Relaxed crystal structures

Sc6TeSe3 (P21/m), relaxed in PBEsol:
{"group": "P2_1/m", "cell": {"a": 11.22, "b": 3.751, "c": 11.262, "beta": 114.79}, "sites": [["Sc", "2e", 0.0423, 0.25, 0.4013], ["Sc", "2e", 0.1336, 0.25, 0.9779], ["Sc", "2e", 0.3969, 0.25, 0.5286], ["Sc", "2e", 0.5677, 0.25, 0.9121], ["Sc", "2e", 0.7076, 0.25, 0.27], ["Sc", "2e", 0.7768, 0.25, 0.7507], ["Te", "2e", 0.431, 0.25, 0.281], ["Se", "2e", 0.037, 0.25, 0.161], ["Se", "2e", 0.3295, 0.25, 0.9076], ["Se", "2e", 0.7815, 0.25, 0.5224]]}
